Relaxed crystal structures

LuMoGe (Cmcm), relaxed in r2SCAN:
{"group": "Cmcm", "cell": {"a": 3.45, "b": 14.407, "c": 4.445}, "sites": [["Lu", "4c", 0, 0.0779, 0.25], ["Mo", "4c", 0, 0.7411, 0.25], ["Ge", "4c", 0, 0.3791, 0.25]]}

LuMoGe (Pnma), relaxed in r2SCAN:
{"group": "Pnma", "cell": {"a": 7.187, "b": 3.688, "c": 8.435}, "sites": [["Lu", "4c", 0.0495, 0.25, 0.6649], ["Mo", "4c", 0.1175, 0.25, 0.0518], ["Ge", "4c", 0.2527, 0.25, 0.3598]]}

LuMoGe (P-62m), relaxed in r2SCAN:
{"group": "P-62m", "cell": {"a": 7.126, "c": 3.86}, "sites": [["Lu", "3g", 0.5974, 0, 0.5], ["Mo", "3f", 0.2447, 0, 0], ["Ge", "2c", "1/3", "2/3", 0], ["Ge", "1b", 0, 0, 0.5]]}

LuMoGe (P4/nmm), relaxed in r2SCAN:
{"group": "P4/nmm", "origin": 2, "cell": {"a": 3.868, "c": 7.547}, "sites": [["Lu", "2c", 0.25, 0.25, 0.6442], ["Mo", "2a", 0.75, 0.25, 0], ["Ge", "2c", 0.25, 0.25, 0.2471]]}

LuMoGe (I4/mmm), relaxed in r2SCAN:
{"group": "I4/mmm", "cell": {"a": 3.903, "c": 14.779}, "sites": [["Lu", "4e", 0, 0, 0.3295], ["Mo", "4c", 0, 0.5, 0], ["Ge", "4e", 0, 0, 0.1295]]}

LuMoGe (Pnma), relaxed in r2SCAN:
{"group": "Pnma", "cell": {"a": 14.424, "b": 3.657, "c": 8.493}, "sites": [["Lu", "4c", 0.1023, 0.75, 0.4418], ["Lu", "4c", 0.1519, 0.25, 0.7796], ["Mo", "4c", 0.1851, 0.25, 0.1726], ["Mo", "4c", 0.065, 0.75, 0.0499], ["Ge", "4c", 0.2483, 0.75, 0.9796], ["Ge", "4c", 1.0013, 0.25, 0.2484]]}

LuMoGe (Cmcm), relaxed in r2SCAN:
{"group": "Cmcm", "cell": {"a": 3.684, "b": 10.945, "c": 5.625}, "sites": [["Lu", "4c", 0, 0.3149, 0.25], ["Mo", "4a", 0, 0, 0], ["Ge", "4c", 0, 0.6129, 0.25]]}

LuMoGe (Amm2), relaxed in r2SCAN:
{"group": "Amm2", "cell": {"a": 3.861, "b": 12.414, "c": 7.083}, "sites": [["Lu", "2a", 0, 0, 0], ["Lu", "4d", 0, 0.2021, 0.3981], ["Mo", "2b", 0.5, 0, 0.3635], ["Mo", "4e", 0.5, 0.1275, 0.7145], ["Ge", "2a", 0, 0, 0.6067], ["Ge", "4e", 0.5, 0.1629, 0.099]]}

LuNbGe (P4/nmm), relaxed in r2SCAN:
{"group": "P4/nmm", "origin": 2, "cell": {"a": 3.975, "c": 7.66}, "sites": [["Lu", "2c", 0.25, 0.25, 0.6468], ["Nb", "2a", 0.75, 0.25, 0], ["Ge", "2c", 0.25, 0.25, 0.2529]]}

LuNbGe (Pnma), relaxed in r2SCAN:
{"group": "Pnma", "cell": {"a": 7.222, "b": 3.817, "c": 8.717}, "sites": [["Lu", "4c", 0.0495, 0.25, 0.6693], ["Nb", "4c", 0.1219, 0.25, 0.0532], ["Ge", "4c", 0.2485, 0.25, 0.3611]]}
